Relaxed structures from a DFT study of AlMe3 adsorbed on 4H-SiC(0001), with one H on each top Si atom

They can include metastable forms and reference structures, such as a clean host or a free molecule. Learned potentials proposed many of the starting structures, and made any amorphous part.

A slab (AlC51H33Si48), relaxed in r2SCAN+rVV10 with the first 36 atoms held:
133
Lattice="10.6518 0 0 -5.3259 9.2248 0 0 0 32" pbc="T T F"
H 0 0 5
H 5.326 0 5
H 2.663 1.537 5
H 7.989 1.537 5
H 0 3.075 5
H 5.326 3.075 5
H -2.663 4.612 5
H 2.663 4.612 5
H 0 6.15 5
H 5.326 6.15 5
H -2.663 7.687 5
H 2.663 7.687 5
C 0 0 6.098
C 5.326 0 6.098
C 2.663 1.537 6.098
C 7.989 1.537 6.098
C 0 3.075 6.098
C 5.326 3.075 6.098
C -2.663 4.612 6.098
C 2.663 4.612 6.098
C 0 6.15 6.098
C 5.326 6.15 6.098
C -2.663 7.687 6.098
C 2.663 7.687 6.098
Si 3.551 0 6.729
Si 8.877 0 6.729
Si 0.888 1.537 6.729
Si 6.213 1.537 6.729
Si -1.775 3.075 6.729
Si 3.551 3.075 6.729
Si 0.888 4.612 6.729
Si 6.213 4.612 6.729
Si -1.775 6.15 6.729
Si 3.551 6.15 6.729
Si -4.438 7.687 6.729
Si 0.888 7.687 6.729
C 3.551 0 8.617
C 8.877 0 8.617
C 0.888 1.537 8.617
C 6.214 1.537 8.617
C -1.775 3.075 8.617
C 3.551 3.075 8.617
C 0.888 4.612 8.617
C 6.214 4.612 8.617
C -1.775 6.15 8.617
C 3.551 6.15 8.617
C -4.438 7.687 8.617
C 0.888 7.687 8.617
Si 0 0 9.246
Si 5.327 0 9.246
Si 2.663 1.537 9.245
Si 7.989 1.537 9.246
Si 0 3.075 9.246
Si 5.326 3.075 9.246
Si -2.663 4.612 9.246
Si 2.663 4.613 9.246
Si 0.001 6.149 9.246
Si 5.326 6.15 9.246
Si -2.663 7.687 9.246
Si 2.663 7.687 9.247
C 0 0 11.128
C 5.327 0 11.129
C 2.663 1.537 11.127
C 7.989 1.538 11.13
C 0 3.075 11.13
C 5.327 3.075 11.13
C -2.663 4.612 11.13
C 2.663 4.613 11.128
C 0 6.149 11.13
C 5.327 6.15 11.13
C -2.663 7.687 11.13
C 2.663 7.687 11.131
Si 1.775 0.001 11.763
Si 7.102 0 11.765
Si -0.887 1.537 11.764
Si 4.438 1.536 11.763
Si 1.777 3.075 11.763
Si 7.101 3.075 11.764
Si -0.887 4.612 11.764
Si 4.438 4.613 11.764
Si 1.776 6.15 11.765
Si -3.55 6.15 11.764
Si -0.887 7.688 11.764
Si 4.439 7.687 11.765
C 1.775 0.001 13.653
C 7.102 0.001 13.658
C -0.887 1.536 13.654
C 4.438 1.536 13.653
C 1.777 3.075 13.653
C 7.102 3.075 13.66
C -0.887 4.612 13.66
C 4.438 4.613 13.654
C -3.55 6.15 13.66
C 1.775 6.15 13.658
C -0.886 7.688 13.654
C 4.439 7.687 13.658
Si 0.002 0 14.274
Si 5.326 0.001 14.274
Si 2.663 1.538 14.273
Si 7.992 1.536 14.276
Si 0.004 3.071 14.272
Si 5.321 3.074 14.273
Si -2.662 4.613 14.258
Si 2.663 4.611 14.275
Si 5.325 6.149 14.276
Si 0 6.152 14.275
Si -2.661 7.692 14.272
Si 2.664 7.687 14.276
H 0.003 0.002 15.765
H 5.324 0.002 15.765
H 2.664 1.538 15.763
H 7.996 1.542 15.766
H 0.009 3.067 15.757
H 5.314 3.071 15.758
H -2.66 4.614 15.767
H 2.664 4.609 15.765
H 5.328 6.143 15.766
H -0.007 6.152 15.766
H -2.66 7.698 15.757
H 2.664 7.688 15.766
H 6.498 2.531 17.849
H -0.076 4.346 17.852
H -3.69 6.974 17.863
H -0.834 2.756 18.001
H 5.496 3.979 18.001
H -1.933 7.114 18.001
Al -2.641 4.617 18.178
C 6.414 3.5 18.349
C -0.876 3.79 18.349
C -2.806 6.559 18.354
H 6.266 3.282 19.414
H -0.614 3.769 19.415
H -2.911 6.795 19.421

A slab (AlC51H33Si48), relaxed in r2SCAN+rVV10 with the first 36 atoms held:
133
Lattice="10.6518 0 0 -5.3259 9.2248 0 0 0 32" pbc="T T F"
H 0 0 5
H 5.326 0 5
H 2.663 1.537 5
H 7.989 1.537 5
H 0 3.075 5
H 5.326 3.075 5
H -2.663 4.612 5
H 2.663 4.612 5
H 0 6.15 5
H 5.326 6.15 5
H -2.663 7.687 5
H 2.663 7.687 5
C 0 0 6.098
C 5.326 0 6.098
C 2.663 1.537 6.098
C 7.989 1.537 6.098
C 0 3.075 6.098
C 5.326 3.075 6.098
C -2.663 4.612 6.098
C 2.663 4.612 6.098
C 0 6.15 6.098
C 5.326 6.15 6.098
C -2.663 7.687 6.098
C 2.663 7.687 6.098
Si 3.551 0 6.729
Si 8.877 0 6.729
Si 0.888 1.537 6.729
Si 6.213 1.537 6.729
Si -1.775 3.075 6.729
Si 3.551 3.075 6.729
Si 0.888 4.612 6.729
Si 6.213 4.612 6.729
Si -1.775 6.15 6.729
Si 3.551 6.15 6.729
Si -4.438 7.687 6.729
Si 0.888 7.687 6.729
C 3.55 0 8.617
C 8.877 0 8.617
C 0.888 1.537 8.617
C 6.213 1.537 8.617
C -1.775 3.075 8.617
C 3.55 3.075 8.617
C 0.888 4.612 8.617
C 6.214 4.612 8.617
C -1.775 6.15 8.617
C 3.551 6.149 8.617
C -4.438 7.687 8.617
C 0.888 7.687 8.617
Si 0 0 9.246
Si 5.326 0 9.246
Si 2.663 1.537 9.246
Si 7.989 1.537 9.245
Si 0 3.075 9.246
Si 5.325 3.075 9.246
Si -2.663 4.612 9.246
Si 2.663 4.612 9.247
Si 5.326 6.149 9.246
Si 0 6.15 9.246
Si -2.663 7.687 9.246
Si 2.663 7.687 9.246
C 0 0 11.129
C 5.326 0 11.13
C 2.662 1.537 11.13
C 7.988 1.537 11.127
C 0 3.075 11.128
C 5.325 3.075 11.129
C -2.663 4.612 11.13
C 2.663 4.612 11.13
C 5.326 6.149 11.13
C 0 6.15 11.13
C -2.663 7.687 11.13
C 2.663 7.686 11.128
Si 1.775 0 11.763
Si 7.102 0 11.763
Si -0.889 1.538 11.762
Si 4.438 1.538 11.764
Si 1.775 3.075 11.765
Si 7.1 3.074 11.763
Si -0.887 4.612 11.764
Si 4.438 4.612 11.765
Si -3.551 6.149 11.764
Si 1.775 6.15 11.765
Si -0.888 7.687 11.764
Si 4.437 7.687 11.764
C 1.774 0 13.658
C 7.102 0 13.652
C -0.889 1.539 13.652
C 4.437 1.538 13.655
C 1.775 3.074 13.658
C 7.1 3.073 13.652
C -0.887 4.612 13.655
C 4.438 4.613 13.658
C -3.551 6.15 13.66
C 1.774 6.15 13.658
C -0.889 7.688 13.66
C 4.437 7.686 13.654
Si 5.329 0.003 14.272
Si 10.647 0.001 14.271
Si 2.664 1.538 14.275
Si 7.988 1.537 14.273
Si -0.001 3.074 14.274
Si 5.326 3.075 14.275
Si 2.662 4.612 14.276
Si 7.989 4.607 14.272
Si -0.001 6.148 14.276
Si 5.324 6.151 14.276
Si -2.664 7.688 14.258
Si 2.662 7.688 14.274
H 5.336 0.005 15.758
H 10.642 0.005 15.755
H 2.662 1.532 15.766
H 7.989 1.537 15.763
H -0.003 3.073 15.765
H 5.328 3.073 15.765
H 2.662 4.612 15.766
H 7.989 4.6 15.757
H -0.006 6.151 15.767
H 5.328 6.155 15.766
H -2.667 7.691 15.767
H 2.663 7.691 15.765
H 4.191 0.55 17.881
H -1.76 5.347 17.912
H 7.124 5.284 17.929
H 5.358 8.104 17.915
H 0.856 0.443 17.963
H -0.195 8.28 17.978
Al -2.731 7.744 18.174
C -2.657 5.797 18.345
C -4.457 8.649 18.357
C -1.086 8.79 18.352
H -2.638 5.552 19.415
H -4.676 8.73 19.43
H -0.916 8.968 19.422

A slab (AlC51H33Si48), relaxed in r2SCAN+rVV10 with the first 36 atoms held:
133
Lattice="10.6518 0 0 -5.3259 9.2248 0 0 0 32" pbc="T T F"
H 0 0 5
H 5.326 0 5
H 2.663 1.537 5
H 7.989 1.537 5
H 0 3.075 5
H 5.326 3.075 5
H -2.663 4.612 5
H 2.663 4.612 5
H 0 6.15 5
H 5.326 6.15 5
H -2.663 7.687 5
H 2.663 7.687 5
C 0 0 6.098
C 5.326 0 6.098
C 2.663 1.537 6.098
C 7.989 1.537 6.098
C 0 3.075 6.098
C 5.326 3.075 6.098
C -2.663 4.612 6.098
C 2.663 4.612 6.098
C 0 6.15 6.098
C 5.326 6.15 6.098
C -2.663 7.687 6.098
C 2.663 7.687 6.098
Si 3.551 0 6.729
Si 8.877 0 6.729
Si 0.888 1.537 6.729
Si 6.213 1.537 6.729
Si -1.775 3.075 6.729
Si 3.551 3.075 6.729
Si 0.888 4.612 6.729
Si 6.213 4.612 6.729
Si -1.775 6.15 6.729
Si 3.551 6.15 6.729
Si -4.438 7.687 6.729
Si 0.888 7.687 6.729
C 3.551 0 8.617
C 8.877 0 8.617
C 0.888 1.537 8.617
C 6.214 1.537 8.617
C -1.775 3.075 8.617
C 3.551 3.075 8.617
C 0.888 4.612 8.617
C 6.214 4.612 8.617
C -1.775 6.15 8.617
C 3.551 6.15 8.617
C -4.438 7.687 8.617
C 0.888 7.687 8.617
Si 0 0 9.246
Si 5.326 -0.001 9.246
Si 2.663 1.537 9.245
Si 7.989 1.537 9.246
Si 0 3.075 9.246
Si 5.326 3.075 9.246
Si -2.663 4.612 9.246
Si 2.663 4.613 9.246
Si 0 6.149 9.246
Si 5.326 6.15 9.246
Si -2.663 7.687 9.246
Si 2.663 7.687 9.246
C 0 0 11.129
C 5.326 -0.001 11.129
C 2.663 1.537 11.127
C 7.989 1.538 11.13
C 0 3.075 11.13
C 5.326 3.075 11.13
C -2.663 4.612 11.13
C 2.663 4.613 11.128
C 0 6.149 11.13
C 5.326 6.15 11.13
C -2.663 7.687 11.13
C 2.663 7.687 11.13
Si 1.775 0.001 11.763
Si 7.101 0 11.765
Si -0.888 1.537 11.764
Si 4.438 1.536 11.763
Si 1.777 3.075 11.763
Si 7.101 3.075 11.763
Si -0.887 4.612 11.763
Si 4.438 4.613 11.764
Si 1.776 6.15 11.765
Si -3.551 6.15 11.764
Si -0.887 7.687 11.764
Si 4.438 7.688 11.765
C 1.774 0.001 13.652
C 7.101 0 13.657
C -0.888 1.537 13.655
C 4.438 1.536 13.652
C 1.777 3.075 13.652
C 7.101 3.075 13.659
C -0.888 4.612 13.659
C 4.438 4.613 13.655
C -3.55 6.15 13.659
C 1.775 6.15 13.657
C -0.887 7.688 13.655
C 4.439 7.687 13.658
Si 0.001 0 14.275
Si 5.325 0.001 14.275
Si 2.663 1.538 14.273
Si 7.99 1.536 14.275
Si 0.004 3.072 14.272
Si 5.322 3.073 14.272
Si -2.663 4.612 14.257
Si 2.663 4.611 14.274
Si 5.324 6.149 14.275
Si 0 6.151 14.275
Si -2.662 7.692 14.273
Si 2.663 7.687 14.275
H 0.002 0.002 15.765
H 5.324 0.002 15.765
H 2.663 1.538 15.763
H 7.987 1.541 15.766
H 0.011 3.072 15.757
H 5.317 3.068 15.758
H -2.662 4.611 15.766
H 2.663 4.609 15.765
H -0.002 6.146 15.765
H 5.329 6.149 15.766
H -2.665 7.699 15.758
H 2.663 7.687 15.765
H -1.234 2.439 17.824
H 5.427 4.449 17.83
H -1.494 6.899 17.817
H 6.101 2.826 18.024
H -0.165 3.832 18.035
H -3.234 7.126 18.03
Al -2.65 4.595 18.163
C -1.116 3.393 18.345
C 6.195 3.866 18.344
C -2.376 6.524 18.341
H -1.014 3.146 19.41
H 5.932 3.888 19.41
H -2.213 6.742 19.405

A slab (AlC51H33Si48), relaxed in r2SCAN+rVV10 with the first 36 atoms held:
133
Lattice="10.6518 0 0 -5.3259 9.2248 0 0 0 32" pbc="T T F"
H 0 0 5
H 5.326 0 5
H 2.663 1.537 5
H 7.989 1.537 5
H 0 3.075 5
H 5.326 3.075 5
H -2.663 4.612 5
H 2.663 4.612 5
H 0 6.15 5
H 5.326 6.15 5
H -2.663 7.687 5
H 2.663 7.687 5
C 0 0 6.098
C 5.326 0 6.098
C 2.663 1.537 6.098
C 7.989 1.537 6.098
C 0 3.075 6.098
C 5.326 3.075 6.098
C -2.663 4.612 6.098
C 2.663 4.612 6.098
C 0 6.15 6.098
C 5.326 6.15 6.098
C -2.663 7.687 6.098
C 2.663 7.687 6.098
Si 3.551 0 6.729
Si 8.877 0 6.729
Si 0.888 1.537 6.729
Si 6.213 1.537 6.729
Si -1.775 3.075 6.729
Si 3.551 3.075 6.729
Si 0.888 4.612 6.729
Si 6.213 4.612 6.729
Si -1.775 6.15 6.729
Si 3.551 6.15 6.729
Si -4.438 7.687 6.729
Si 0.888 7.687 6.729
C 3.551 0 8.617
C 8.877 0 8.617
C 0.888 1.537 8.617
C 6.214 1.538 8.617
C -1.775 3.075 8.617
C 3.551 3.075 8.617
C 0.888 4.612 8.617
C 6.214 4.612 8.617
C -1.775 6.15 8.617
C 3.551 6.149 8.617
C -4.438 7.687 8.617
C 0.888 7.687 8.617
Si 0 0 9.246
Si 5.326 0 9.245
Si 2.663 1.537 9.246
Si 7.989 1.537 9.246
Si 0 3.075 9.246
Si 5.326 3.075 9.246
Si -2.663 4.613 9.246
Si 2.663 4.612 9.246
Si 0 6.15 9.246
Si 5.326 6.15 9.247
Si -2.663 7.687 9.246
Si 2.663 7.687 9.246
C 0 0 11.13
C 5.326 0 11.127
C 2.663 1.537 11.13
C 7.989 1.537 11.13
C 0 3.075 11.13
C 5.326 3.075 11.128
C -2.662 4.613 11.13
C 2.663 4.612 11.13
C 0 6.15 11.13
C 5.326 6.15 11.13
C -2.663 7.687 11.128
C 2.664 7.687 11.128
Si 1.776 -0.001 11.764
Si -0.888 1.537 11.764
Si 4.44 1.537 11.763
Si 1.776 3.075 11.764
Si 7.101 3.075 11.764
Si -0.887 4.613 11.764
Si 4.439 4.612 11.765
Si -3.55 6.15 11.765
Si 1.776 6.15 11.764
Si -0.888 7.688 11.763
Si 4.438 7.687 11.765
Si 1.775 9.224 11.763
C -0.888 1.538 13.66
C 4.44 1.537 13.652
C 1.776 3.074 13.66
C 7.1 3.075 13.654
C -0.887 4.612 13.66
C 4.438 4.612 13.658
C -3.55 6.149 13.658
C 1.777 6.15 13.654
C -0.888 7.688 13.652
C 4.439 7.688 13.658
C -3.55 9.223 13.654
C 1.775 9.223 13.652
Si 5.326 0 14.273
Si 2.667 1.533 14.272
Si 7.984 1.536 14.272
Si 0 3.075 14.258
Si 5.326 3.074 14.274
Si 2.663 4.615 14.275
Si 7.987 4.611 14.276
Si 5.326 6.15 14.276
Si 0.002 6.155 14.272
Si -2.661 7.687 14.274
Si 2.663 7.688 14.274
Si -5.323 9.224 14.276
H 0.006 0.004 15.766
H 5.326 0 15.763
H 2.672 1.528 15.757
H 7.977 1.534 15.757
H 0.001 3.075 15.767
H 5.326 3.071 15.765
H 2.657 4.615 15.766
H 7.99 4.605 15.766
H 5.326 6.15 15.766
H 0.004 6.162 15.757
H -2.66 7.689 15.765
H 2.661 7.689 15.765
H 9.168 0.967 17.844
H 2.574 2.843 17.843
H -1.078 5.418 17.846
H 1.841 1.241 18.004
H 8.149 2.403 18.004
H 0.675 5.583 18.003
Al 0.004 3.076 18.164
C 9.076 1.935 18.343
C 1.782 2.278 18.343
C -0.193 5.014 18.343
H 8.941 1.717 19.411
H 2.04 2.271 19.41
H -0.313 5.24 19.411
